Relaxed crystal structures

Sc2MnGa8 (P4/mmm), relaxed in r2SCAN:
{"group": "P4/mmm", "cell": {"a": 4.079, "c": 11.06}, "sites": [["Sc", "2g", 0, 0, 0.3166], ["Mn", "1a", 0, 0, 0], ["Ga", "2e", 0, 0.5, 0.5], ["Ga", "2h", 0.5, 0.5, 0.3109], ["Ga", "4i", 0, 0.5, 0.1323]]}

MnGa4 (Im-3m), relaxed in PBE:
{"group": "Im-3m", "cell": {"a": 5.607}, "sites": [["Mn", "2a", 0, 0, 0], ["Ga", "8c", 0.25, 0.25, 0.25]]}

MnCuGa4 (P42/mmc), relaxed in r2SCAN:
{"group": "P4_2/mmc", "cell": {"a": 5.655, "c": 5.846}, "sites": [["Mn", "2c", 0, 0.5, 0], ["Cu", "2a", 0, 0, 0], ["Ga", "8n", 0.2641, 0.2641, 0.25]]}

MnPdGa4 (P42/mmc), relaxed in r2SCAN:
{"group": "P4_2/mmc", "cell": {"a": 5.721, "c": 5.972}, "sites": [["Mn", "2c", 0, 0.5, 0], ["Pd", "2a", 0, 0, 0], ["Ga", "8n", 0.2668, 0.2668, 0.25]]}

MnPtGa4 (P42/mmc), relaxed in r2SCAN:
{"group": "P4_2/mmc", "cell": {"a": 5.536, "c": 6.65}, "sites": [["Mn", "2c", 0, 0.5, 0], ["Pt", "2a", 0, 0, 0], ["Ga", "8n", 0.2619, 0.2619, 0.25]]}

YMnGa (Imma), relaxed in r2SCAN:
{"group": "Imma", "cell": {"a": 5.669, "b": 5.367, "c": 7.72}, "sites": [["Y", "4e", 0, 0.25, 0.6269], ["Mn", "4a", 0, 0, 0], ["Ga", "4c", 0.25, 0.25, 0.25]]}

ScMnGa (Imma), relaxed in r2SCAN:
{"group": "Imma", "cell": {"a": 5.387, "b": 5.164, "c": 7.393}, "sites": [["Sc", "4e", 0, 0.25, 0.6273], ["Mn", "4a", 0, 0, 0], ["Ga", "4c", 0.25, 0.25, 0.25]]}

MgMnGa (Imma), relaxed in r2SCAN:
{"group": "Imma", "cell": {"a": 5.302, "b": 5.365, "c": 7.081}, "sites": [["Mg", "4e", 0, 0.25, 0.6296], ["Mn", "4a", 0, 0, 0], ["Ga", "4c", 0.25, 0.25, 0.25]]}

LiMnGa4 (P42/mmc), relaxed in r2SCAN:
{"group": "P4_2/mmc", "cell": {"a": 5.769, "c": 5.734}, "sites": [["Mn", "2c", 0, 0.5, 0], ["Li", "2a", 0, 0, 0], ["Ga", "8n", 0.272, 0.272, 0.25]]}

MnPd2Ga4 (P42/mmc), relaxed in r2SCAN:
{"group": "P4_2/mmc", "cell": {"a": 6.034, "c": 5.885}, "sites": [["Mn", "2c", 0, 0.5, 0], ["Pd", "2b", 0.5, 0.5, 0], ["Pd", "2d", 0, 0.5, 0.5], ["Ga", "8n", 0.2342, 0.2342, 0.25]]}

MnPdGa4 (I4/mmm), relaxed in r2SCAN:
{"group": "I4/mmm", "cell": {"a": 6.05, "c": 5.575}, "sites": [["Mn", "2a", 0, 0, 0], ["Pd", "2b", 0, 0, 0.5], ["Ga", "8f", 0.25, 0.25, 0.25]]}

MnPdGa4 (F222), relaxed in r2SCAN:
{"group": "F222", "cell": {"a": 8.577, "b": 4.764, "c": 8.878}, "sites": [["Mn", "4a", 0, 0, 0], ["Pd", "4c", 0.25, 0.25, 0.25], ["Ga", "8e", 0.3351, 0, 0], ["Ga", "8j", 0.5794, 0.25, 0.25]]}

MnPdGa4 (P4/nbm), relaxed in r2SCAN:
{"group": "P4/nbm", "origin": 1, "cell": {"a": 6.147, "c": 5.225}, "sites": [["Mn", "2a", 0, 0, 0], ["Pd", "2b", 0, 0, 0.5], ["Ga", "8m", 0.1559, 0.6559, 0.259]]}
